Relaxed structures: Fd-3m Pd13Te3(100) on F-43m BeTe(100)

2 cells of Pd13Te3(100) on 10 of BeTe(100), with [010] along [02-1]; the film is strained by −1.0% and −1.0% in the plane and +1.9% along its normal. The learned potential PET-MAD placed the film on the substrate, for up to three pairs of terminations. DFT then relaxed up to 6 Å on each side of the interface, with the rest of the substrate held and the rest of the film rigid, and the same atoms of each slab alone.

The interface (70 Be, 104 Pd and 94 Te atoms), relaxed in r2SCAN+rVV10:
268
Lattice="-3.9915 11.9745 0 -11.9745 -3.9915 0 0 0 44.8" pbc="T T F"
Te -5.982 -0.202 7.098
Te -9.977 0.2 7.1
Te -1.994 0.2 7.1
Te -9.974 3.789 7.098
Te -1.991 3.789 7.098
Te -13.968 4.192 7.1
Te -5.985 4.192 7.1
Te -13.965 7.781 7.098
Te -5.982 7.781 7.098
Te -9.977 8.183 7.1
Be -9.898 -1.996 7.343
Be -13.89 1.995 7.343
Be -5.907 1.995 7.343
Be -9.898 5.987 7.343
Be -5.907 9.978 7.343
Be -11.971 -3.981 8.563
Be -11.971 -0.008 8.565
Be -7.98 0.01 8.563
Be -3.988 -0.008 8.565
Be -11.971 4.002 8.563
Be -7.979 3.984 8.565
Be -3.988 4.002 8.563
Be -11.971 7.975 8.565
Be -7.98 7.993 8.563
Be -3.988 7.975 8.565
Te -11.96 -1.996 10.021
Te -7.998 -1.993 10.012
Te -11.989 1.998 10.012
Te -7.968 1.995 10.021
Te -4.006 1.998 10.012
Te -11.96 5.987 10.021
Te -7.998 5.99 10.012
Te -3.977 5.987 10.021
Te -7.968 9.978 10.021
Te -4.006 9.981 10.012
Be -9.979 -1.996 11.418
Be -5.987 -1.996 11.418
Be -9.979 1.996 11.418
Be -5.987 1.996 11.418
Be -1.996 1.996 11.418
Be -13.97 5.987 11.418
Be -9.979 5.987 11.418
Be -5.987 5.987 11.418
Be -1.996 5.987 11.418
Be -5.987 9.979 11.418
Te -9.979 0 12.829
Te -5.987 0 12.829
Te -1.996 0 12.829
Te -13.97 3.991 12.829
Te -9.979 3.991 12.829
Te -5.987 3.991 12.829
Te -1.996 3.991 12.829
Te -13.97 7.983 12.829
Te -9.979 7.983 12.829
Te -5.987 7.983 12.829
Be -11.975 0 14.241
Be -7.983 0 14.241
Be -3.991 0 14.241
Be 0 0 14.241
Be -11.975 3.991 14.241
Be -7.983 3.991 14.241
Be -3.991 3.991 14.241
Be -11.975 7.983 14.241
Be -7.983 7.983 14.241
Be -3.991 7.983 14.241
Te -11.975 -1.996 15.652
Te -7.983 -1.996 15.652
Te -11.975 1.996 15.652
Te -7.983 1.996 15.652
Te -3.991 1.996 15.652
Te -11.975 5.987 15.652
Te -7.983 5.987 15.652
Te -3.991 5.987 15.652
Te -7.983 9.979 15.652
Te -3.991 9.979 15.652
Be -9.979 -1.996 17.063
Be -5.987 -1.996 17.063
Be -9.979 1.996 17.063
Be -5.987 1.996 17.063
Be -1.996 1.996 17.063
Be -13.97 5.987 17.063
Be -9.979 5.987 17.063
Be -5.987 5.987 17.063
Be -1.996 5.987 17.063
Be -5.987 9.979 17.063
Te -9.979 0 18.474
Te -5.987 0 18.474
Te -1.996 0 18.474
Te -13.97 3.991 18.474
Te -9.979 3.991 18.474
Te -5.987 3.991 18.474
Te -1.996 3.991 18.474
Te -13.97 7.983 18.474
Te -9.979 7.983 18.474
Te -5.987 7.983 18.474
Be -7.991 4.003 19.831
Be -11.963 -3.979 19.921
Be -11.979 -0.014 19.923
Be -7.982 -0.013 19.872
Be -3.992 0.015 19.874
Be -11.977 3.97 19.892
Be -3.975 3.987 19.86
Be -11.983 7.956 19.871
Be -7.983 7.979 19.866
Be -3.98 8.011 19.882
Te -7.983 2.031 21.216
Te -8.011 5.968 21.243
Te -3.949 5.991 21.226
Te -8.008 -2.036 21.268
Te -11.932 1.999 21.33
Te -3.972 2.01 21.293
Te -12.001 5.966 21.307
Te -7.942 9.982 21.262
Te -12.006 -2.004 21.383
Te -3.936 9.987 21.356
Be -6.016 2.137 22.607
Be -5.963 5.929 22.554
Be -9.967 9.976 22.592
Be -13.963 1.991 22.692
Be -9.881 2.032 22.715
Be -10.017 5.891 22.673
Be -5.956 10.04 22.717
Be -9.973 -2.005 22.758
Be -2.05 1.908 22.846
Be -13.915 5.989 22.843
Te -6.036 0.073 23.802
Te -5.894 7.931 23.932
Te -9.901 7.958 24.022
Te -9.759 0.047 24.098
Te -2.179 4.016 24.092
Te -5.939 4.094 24.069
Te -13.872 3.906 24.215
Te -9.912 3.971 24.174
Te -13.968 8.037 24.215
Te -2.101 -0.125 24.289
Be -7.847 6.955 24.988
Be -12.227 1.044 25.656
Pd -7.908 4.723 25.655
Pd -7.692 0.209 25.796
Pd -11.847 3.261 25.84
Be -4.451 6.952 25.789
Be -11.616 8.067 25.754
Pd -12.033 -3.792 25.9
Be -5.056 -0.177 25.854
Pd -2.464 5.95 26.138
Pd -3.467 8.901 26.192
Pd -1.083 3.057 26.324
Pd -10.253 9.84 26.289
Pd -9.374 -2.733 26.472
Pd -5.241 4.971 26.512
Pd -7.248 10.761 26.481
Pd -10.38 0.053 26.598
Pd -9.318 7.074 26.616
Pd -6.4 7.92 26.564
Te -4.233 2.101 26.859
Te -12.035 5.871 26.989
Pd -9.92 4.456 27.568
Pd -6.608 2.772 27.708
Pd -2.123 0.91 27.806
Pd -14.269 6.917 27.875
Te -11.415 -2.084 28.024
Pd -5.489 0.017 27.992
Pd -12.399 1.245 28.016
Te -9.159 1.918 28.019
Pd -13.487 3.917 27.995
Te -5.087 9.999 28.004
Pd -3.072 4.093 28.059
Te -7.335 5.893 28.084
Pd -8.103 -1.045 28.226
Pd -4.178 6.937 28.167
Pd -11.408 8.127 28.155
Pd -8.478 9.095 28.239
Pd -10.355 -0.035 29.427
Pd -6.325 8.033 29.416
Pd -5.419 4.738 29.474
Pd -3.146 -0.917 29.601
Pd -4.231 1.982 29.627
Pd -11.126 3.066 29.59
Pd -9.354 6.742 29.563
Pd -9.519 -3.044 29.667
Pd -1.252 2.84 29.67
Pd -12.278 5.892 29.712
Te -2.301 5.989 29.702
Pd -3.324 9.1 29.737
Te -6.293 -1.987 29.78
Pd -0.295 -0.044 29.763
Pd -7.335 1.119 29.763
Pd -8.246 3.969 29.793
Pd -3.247 4.114 31.147
Pd -11.253 8.08 31.14
Pd -8.344 -1.021 31.245
Pd -5.323 -0.115 31.153
Pd -12.281 0.998 31.209
Pd -13.335 3.817 31.173
Pd -4.375 6.911 31.167
Pd -8.286 8.925 31.213
Te -2.337 0.977 31.264
Te -6.242 2.975 31.269
Te -10.294 4.949 31.275
Te -14.239 6.962 31.281
Pd -11.219 -1.847 31.386
Pd -9.381 1.803 31.387
Pd -7.228 6.136 31.386
Pd -5.39 9.786 31.387
Pd -0.321 -0.022 32.722
Pd -8.304 3.97 32.722
Pd -3.366 -0.864 32.879
Te -10.3 -0.022 32.879
Pd -7.15 1.026 32.878
Pd -4.313 1.973 32.878
Pd -1.475 2.922 32.877
Pd -11.349 3.128 32.879
Pd -5.261 4.812 32.879
Pd -12.296 5.965 32.878
Pd -9.458 6.914 32.877
Te -6.309 7.961 32.879
Pd -13.244 8.803 32.879
Pd -3.159 9.009 32.878
Pd -6.31 -2.018 32.99
Pd -2.319 5.965 32.99
Pd -8.445 -0.949 34.336
Pd -12.156 0.907 34.336
Pd -4.454 7.034 34.336
Pd -8.164 8.89 34.336
Pd -11.308 -2.033 34.473
Te -5.332 -0.063 34.481
Pd -9.293 1.99 34.474
Te -13.315 3.928 34.481
Te -3.293 4.008 34.486
Pd -7.316 5.95 34.473
Te -11.276 8 34.486
Pd -5.301 9.973 34.474
Pd -2.06 0.854 34.637
Pd -6.565 3.1 34.64
Pd -10.043 4.846 34.637
Pd -14.548 7.092 34.64
Pd -4.317 1.972 35.79
Pd -12.3 5.964 35.79
Pd -9.137 -2.937 36.087
Pd -3.477 -1.092 36.08
Pd -10.304 -0.025 36.126
Pd -7.271 0.797 36.087
Pd -11.46 2.9 36.08
Pd -1.348 3.155 36.095
Pd -5.146 5.046 36.087
Pd -9.331 7.147 36.095
Pd -6.312 7.958 36.126
Pd -3.28 8.78 36.087
Pd -6.309 -2.016 36.211
Pd -2.317 5.967 36.211
Te -0.326 -0.025 36.344
Te -8.309 3.966 36.344
Pd -2.404 1.024 37.527
Pd -6.223 2.93 37.529
Pd -10.387 5.016 37.527
Pd -14.206 6.922 37.529
Pd -11.306 -2.056 37.572
Pd -9.292 1.998 37.572
Pd -7.314 5.927 37.572
Pd -5.3 9.981 37.572
Te -8.402 -0.969 37.709
Pd -5.136 0.328 37.736
Te -12.199 0.946 37.708
Pd -3.491 3.62 37.733
Pd -13.119 4.319 37.736
Te -4.41 7.014 37.709
Pd -11.474 7.611 37.733
Te -8.208 8.929 37.708

The strained slab of Fd-3m Pd13Te3(100) alone (104 Pd and 24 Te atoms), relaxed in r2SCAN+rVV10:
128
Lattice="-3.9915 11.9745 0 -11.9745 -3.9915 0 0 0 25.6" pbc="T T F"
Te -4.283 2.004 7.132
Te -12.279 5.972 7.133
Pd -6.286 -2.013 7.205
Pd -2.296 5.97 7.2
Pd -9.318 -2.856 7.303
Pd -10.287 -0.015 7.275
Pd -7.433 0.914 7.304
Pd -11.258 2.822 7.301
Pd -1.175 3.057 7.302
Pd -5.32 5.125 7.301
Pd -9.152 7.045 7.303
Pd -6.288 7.964 7.275
Pd -3.436 8.894 7.303
Pd -7.262 10.802 7.303
Pd -0.303 -0.021 7.415
Pd -8.286 3.97 7.415
Te -11.271 -1.973 8.684
Pd -2.489 1.074 8.664
Te -9.308 1.942 8.691
Pd -6.102 2.882 8.667
Pd -10.472 5.066 8.664
Te -7.275 6.008 8.684
Pd -14.085 6.874 8.668
Te -5.313 9.923 8.691
Pd -5.27 0.032 8.759
Pd -3.32 3.943 8.777
Pd -13.256 4.016 8.768
Pd -11.306 7.928 8.767
Pd -8.125 -1.096 8.947
Pd -4.13 6.885 8.948
Pd -12.442 1.064 8.954
Pd -8.448 9.046 8.953
Pd -10.283 -0.018 10.258
Pd -6.29 7.964 10.258
Pd -9.457 -3.071 10.389
Te -6.291 -2.008 10.42
Pd -3.13 -0.948 10.392
Pd -0.305 -0.016 10.379
Pd -7.336 1.153 10.388
Pd -1.258 2.804 10.389
Pd -11.113 3.044 10.392
Pd -8.288 3.975 10.379
Pd -5.466 4.911 10.39
Te -2.299 5.975 10.429
Pd -9.241 6.797 10.388
Pd -3.344 9.137 10.389
Pd -4.295 1.978 10.556
Pd -12.277 5.972 10.556
Pd -5.368 -0.166 11.877
Pd -13.349 3.829 11.879
Pd -3.227 4.126 11.876
Pd -11.208 8.121 11.874
Pd -8.3 -1.009 11.982
Pd -12.267 0.976 11.981
Te -2.291 0.978 12.017
Te -6.3 2.981 12.015
Te -10.274 4.97 12.017
Te -14.283 6.974 12.015
Pd -4.309 6.974 11.982
Pd -8.275 8.959 11.981
Pd -11.203 -1.841 12.127
Pd -9.365 1.809 12.128
Pd -7.211 6.142 12.127
Pd -5.373 9.792 12.128
Pd -0.305 -0.016 13.464
Pd -8.288 3.976 13.464
Pd -3.35 -0.858 13.62
Te -10.284 -0.016 13.62
Pd -7.134 1.032 13.619
Pd -4.296 1.979 13.62
Pd -1.459 2.928 13.619
Pd -11.333 3.134 13.62
Pd -5.245 4.818 13.621
Pd -12.279 5.971 13.62
Pd -9.442 6.92 13.619
Te -6.292 7.967 13.62
Pd -13.228 8.809 13.621
Pd -3.142 9.015 13.619
Pd -6.294 -2.012 13.731
Pd -2.302 5.971 13.731
Pd -8.429 -0.943 15.078
Pd -12.139 0.913 15.078
Pd -4.437 7.04 15.078
Pd -8.148 8.896 15.078
Pd -11.292 -2.027 15.214
Te -5.316 -0.057 15.222
Pd -9.277 1.996 15.215
Te -13.299 3.934 15.222
Te -3.276 4.014 15.227
Pd -7.3 5.956 15.214
Te -11.259 8.006 15.227
Pd -5.285 9.979 15.215
Pd -2.043 0.86 15.378
Pd -6.549 3.106 15.381
Pd -10.027 4.852 15.378
Pd -14.532 7.098 15.381
Pd -4.3 1.979 16.532
Pd -12.283 5.97 16.532
Pd -9.121 -2.931 16.828
Pd -3.46 -1.086 16.822
Pd -7.255 0.803 16.828
Pd -11.443 2.906 16.822
Pd -1.332 3.162 16.837
Pd -5.13 5.052 16.828
Pd -9.315 7.153 16.837
Pd -3.264 8.786 16.828
Pd -10.288 -0.018 16.867
Pd -6.296 7.965 16.867
Pd -6.292 -2.01 16.952
Pd -2.301 5.973 16.952
Te -0.31 -0.019 17.086
Te -8.293 3.972 17.086
Pd -11.29 -2.05 18.313
Pd -2.388 1.03 18.269
Pd -9.275 2.004 18.313
Pd -6.207 2.936 18.271
Pd -10.371 5.022 18.269
Pd -7.298 5.933 18.313
Pd -14.19 6.928 18.271
Pd -5.284 9.987 18.313
Te -12.183 0.952 18.45
Te -8.192 8.935 18.45
Te -8.386 -0.963 18.451
Pd -5.119 0.334 18.477
Pd -3.475 3.626 18.474
Pd -13.102 4.325 18.477
Te -4.394 7.02 18.451
Pd -11.458 7.617 18.474

The interface (70 Be, 104 Pd and 94 Te atoms), relaxed in r2SCAN+rVV10:
268
Lattice="-3.9915 11.9745 0 -11.9745 -3.9915 0 0 0 46.08" pbc="T T F"
Te -5.982 -0.008 7.027
Te -9.973 3.984 7.027
Te -1.99 3.984 7.027
Te -13.965 7.976 7.027
Te -5.982 7.976 7.027
Be -12.521 0.002 8.792
Be -7.43 0 8.786
Be -4.538 0.002 8.792
Be -11.422 3.992 8.786
Be -8.529 3.994 8.792
Be -3.439 3.992 8.786
Be -15.413 7.983 8.786
Be -12.521 7.985 8.792
Be -7.43 7.983 8.786
Be -4.538 7.985 8.792
Te -11.975 -1.995 10.038
Te -7.982 -1.992 10.04
Te -11.973 1.999 10.04
Te -7.983 1.996 10.038
Te -3.99 1.999 10.04
Te -11.975 5.988 10.038
Te -7.981 5.991 10.04
Te -3.992 5.988 10.038
Te -7.983 9.979 10.038
Te -3.99 9.982 10.04
Be -9.979 -1.969 11.463
Be -13.97 2.022 11.463
Be -9.979 1.972 11.463
Be -5.987 2.022 11.463
Be -1.996 1.972 11.463
Be -13.97 5.963 11.463
Be -9.979 6.014 11.463
Be -5.987 5.963 11.463
Be -9.979 9.955 11.463
Be -5.987 10.005 11.463
Te -9.979 0 12.866
Te -5.987 0 12.866
Te -1.996 0 12.866
Te -13.97 3.991 12.866
Te -9.979 3.991 12.866
Te -5.987 3.991 12.866
Te -1.996 3.991 12.866
Te -13.97 7.983 12.866
Te -9.979 7.983 12.866
Te -5.987 7.983 12.866
Be -11.975 0 14.277
Be -7.983 0 14.277
Be -3.991 0 14.277
Be 0 0 14.277
Be -11.975 3.991 14.277
Be -7.983 3.991 14.277
Be -3.991 3.991 14.277
Be -11.975 7.983 14.277
Be -7.983 7.983 14.277
Be -3.991 7.983 14.277
Te -11.975 -1.996 15.688
Te -7.983 -1.996 15.688
Te -11.975 1.996 15.688
Te -7.983 1.996 15.688
Te -3.991 1.996 15.688
Te -11.975 5.987 15.688
Te -7.983 5.987 15.688
Te -3.991 5.987 15.688
Te -7.983 9.979 15.688
Te -3.991 9.979 15.688
Be -9.979 -1.996 17.099
Be -5.987 -1.996 17.099
Be -9.979 1.996 17.099
Be -5.987 1.996 17.099
Be -1.996 1.996 17.099
Be -13.97 5.987 17.099
Be -9.979 5.987 17.099
Be -5.987 5.987 17.099
Be -1.996 5.987 17.099
Be -5.987 9.979 17.099
Te -9.979 0 18.51
Te -5.987 0 18.51
Te -1.996 0 18.51
Te -13.97 3.991 18.51
Te -9.979 3.991 18.51
Te -5.987 3.991 18.51
Te -1.996 3.991 18.51
Te -13.97 7.983 18.51
Te -9.979 7.983 18.51
Te -5.987 7.983 18.51
Be -11.975 0 19.922
Be -7.983 0 19.922
Be -3.991 0 19.922
Be 0 0 19.922
Be -11.975 3.991 19.922
Be -7.983 3.991 19.922
Be -3.991 3.991 19.922
Be -11.975 7.983 19.922
Be -7.983 7.983 19.922
Be -3.991 7.983 19.922
Te -11.987 -2.007 21.294
Te -7.986 -2.018 21.327
Te -11.977 2.03 21.347
Te -8.013 2.001 21.29
Te -3.986 1.979 21.328
Te -11.995 5.998 21.343
Te -3.997 6.013 21.317
Te -7.973 9.951 21.308
Te -7.974 6.002 21.351
Te -3.964 9.965 21.37
Be -10.028 -2.023 22.695
Be -6.032 1.942 22.653
Be -9.964 2.021 22.736
Be -1.965 2.006 22.708
Be -13.999 2.142 22.723
Be -10.007 6.045 22.736
Be -6 9.819 22.728
Be -9.948 9.948 22.714
Be -13.939 6.04 22.843
Be -5.952 5.973 22.764
Te -2.011 -0.126 24.045
Te -9.982 -0.026 24.03
Te -5.996 3.888 24.048
Te -2.001 4.094 24.015
Te -6.093 -0.036 24.067
Te -9.959 4.079 24.145
Te -9.874 7.996 24.192
Te -13.98 4.075 24.305
Te -5.921 7.89 24.322
Te -13.886 8.099 24.251
Be -4.043 -0.141 25.25
Be -11.985 0.222 25.358
Be -3.948 3.756 25.375
Be -8.001 -0.388 25.619
Be -11.917 4.3 25.59
Be -7.811 4.059 25.735
Be -7.857 7.213 25.774
Be -11.758 8.793 25.807
Be -3.929 8.25 25.933
Be -4.789 11.106 25.991
Pd -9.574 -1.902 26.64
Te -8.494 1.843 26.626
Te -12.179 -1.693 26.733
Pd -9.81 4.932 26.728
Pd -14.767 7.564 26.787
Te -3.931 1.675 26.86
Te -12.113 6.507 26.917
Te -4.614 5.358 26.99
Pd -9.728 7.808 26.989
Te -8.418 10.242 27.094
Pd -7.241 5.554 27.311
Pd -7.06 -1.581 27.378
Pd -11.312 0.703 27.534
Pd -2.365 3.733 27.518
Pd -4.616 9.576 27.61
Pd -6.057 3 27.67
Pd -7.067 8.205 27.737
Pd -1.398 0.338 27.848
Te -12.388 3.203 27.833
Pd -3.184 7.197 27.963
Pd -13.907 5.44 28.612
Pd -5.206 0.123 28.746
Pd -7.624 1.02 28.892
Pd -9.988 2.756 28.888
Pd -12.487 8.426 28.904
Te -9.412 -0.826 29.106
Pd -11.137 5.498 29.143
Pd -6.8 10.598 29.215
Pd -13.412 1.418 29.421
Pd -12.482 -1.354 29.463
Pd -3.217 1.748 29.465
Pd -4.299 4.472 29.479
Pd -8.615 6.635 29.513
Te -15.292 7.612 29.463
Pd -9.486 9.395 29.492
Te -7.568 3.77 29.623
Te -5.355 7.64 29.588
Pd -11.04 0.667 30.727
Pd -5.64 2.333 30.781
Te -10.738 7.582 30.821
Pd -10.288 -2.448 30.892
Pd -7.437 -1.138 30.867
Pd -12.419 3.695 30.858
Pd -6.404 5.662 30.899
Pd -1.404 0.354 30.985
Pd -3.332 6.774 30.969
Pd -4.305 9.632 30.975
Te -2.379 3.626 31.099
Pd -9.517 4.463 31.114
Pd -13.41 6.594 31.062
Pd -7.283 8.631 31.072
Pd -4.424 -0.458 31.247
Pd -8.447 1.664 31.315
Pd -9.558 9.31 32.413
Pd -12.338 -1.365 32.478
Pd -13.337 1.521 32.457
Pd -3.358 1.734 32.46
Te -10.583 2.559 32.54
Pd -4.424 4.552 32.495
Te -6.392 0.583 32.627
Te -14.309 4.59 32.583
Pd -11.305 5.769 32.553
Pd -8.421 6.589 32.604
Te -6.384 10.559 32.639
Pd -9.464 -0.563 32.737
Pd -7.31 3.77 32.736
Pd -5.473 7.42 32.737
Pd -15.293 7.761 32.736
Pd -12.343 8.667 32.657
Pd -8.387 1.603 34.073
Pd -4.395 9.586 34.073
Te -10.383 -2.389 34.229
Pd -7.233 -1.341 34.228
Pd -4.396 -0.393 34.228
Pd -1.558 0.556 34.228
Pd -11.432 0.761 34.229
Pd -5.344 2.445 34.23
Pd -12.379 3.598 34.228
Pd -9.541 4.547 34.228
Te -6.391 5.594 34.229
Pd -13.327 6.437 34.23
Pd -3.242 6.642 34.228
Pd -7.44 8.744 34.229
Pd -2.401 3.598 34.34
Pd -10.384 7.59 34.34
Pd -12.239 -1.46 35.687
Pd -4.536 4.667 35.686
Pd -8.247 6.523 35.687
Pd -12.519 8.659 35.686
Pd -9.376 -0.377 35.824
Te -13.398 1.562 35.831
Te -3.375 1.642 35.836
Pd -7.399 3.583 35.823
Te -11.358 5.633 35.836
Pd -15.382 7.575 35.823
Pd -5.384 7.606 35.824
Te -9.406 9.545 35.831
Pd -6.648 0.734 35.99
Pd -10.126 2.479 35.987
Pd -14.631 4.725 35.99
Pd -6.134 10.462 35.987
Pd -4.399 -0.394 37.14
Pd -12.383 3.597 37.14
Pd -7.354 -1.569 37.437
Pd -11.542 0.533 37.43
Pd -1.431 0.789 37.446
Pd -5.229 2.68 37.437
Pd -9.414 4.78 37.446
Pd -3.363 6.414 37.437
Pd -13.212 6.671 37.437
Pd -7.551 8.516 37.43
Pd -10.387 -2.391 37.476
Pd -6.395 5.592 37.476
Pd -2.4 3.601 37.561
Pd -10.383 7.592 37.561
Te -8.392 1.6 37.695
Te -4.401 9.583 37.695
Pd -9.374 -0.369 38.922
Pd -6.306 0.564 38.88
Pd -10.47 2.649 38.878
Pd -7.397 3.56 38.922
Pd -14.289 4.555 38.88
Pd -15.38 7.552 38.922
Pd -5.383 7.614 38.922
Pd -6.479 10.632 38.878
Te -12.282 -1.42 39.059
Pd -3.574 1.253 39.083
Pd -13.201 1.953 39.086
Te -4.493 4.647 39.059
Pd -11.557 5.245 39.083
Te -8.291 6.563 39.059
Te -12.476 8.639 39.059
Pd -9.21 9.936 39.086
